Relaxed surfaces of GaSn3Zr4Po4 (P-42m)

Miller indices refer to the conventional cell with roughly a = 5.8 Å, c = 9.0 Å. A slab's termination, or an adsorbate's site, needn't be the most stable one. Unless it was free, the lattice is the bulk crystal's, which may come from another functional.

A (001) slab (1 Ga, 4 Po, 3 Sn and 4 Zr atoms), relaxed in r2SCAN:
12
Lattice="5.7816 0 0 0 5.7816 0 0 0 21.8247" pbc="T T F"
Po 1.46 1.46 7.376
Po 4.321 4.321 7.376
Zr 4.376 1.406 8.636
Zr 1.406 4.376 8.636
Ga 0 0 10.912
Sn 2.891 0 10.912
Sn 0 2.891 10.912
Sn 2.891 2.891 10.912
Zr 1.406 1.406 13.189
Zr 4.376 4.376 13.189
Po 4.321 1.46 14.448
Po 1.46 4.321 14.448

A (001) slab with F added as an adsorbate (1 F, 2 Ga, 8 Po, 6 Sn and 8 Zr atoms), relaxed in r2SCAN with the first 16 atoms held:
25
Lattice="5.7816 5.7816 0 -5.7816 5.7816 0 0 0 21.8247" pbc="T T F"
Po 1.46 1.46 6.126
Po -1.46 4.321 6.126
Po 4.321 4.321 6.126
Po 1.46 7.242 6.126
Zr -1.406 1.406 7.386
Zr -4.376 4.376 7.386
Zr 1.406 4.376 7.386
Zr -1.406 7.187 7.386
Ga 0 0 9.662
Sn -2.891 2.891 9.662
Sn 0 2.891 9.662
Sn 2.891 2.891 9.662
Sn -2.891 5.782 9.662
Ga 0 5.782 9.662
Sn 2.891 5.782 9.662
Sn 0 8.672 9.662
Zr 1.42 7.201 11.929
Zr -1.411 4.371 11.962
Zr 4.376 4.376 11.962
Zr 1.409 1.409 12.103
Po 1.456 4.437 13.192
Po -1.344 7.238 13.192
Po 4.214 7.241 13.196
Po 1.46 9.995 13.196
F 1.432 1.432 14.069
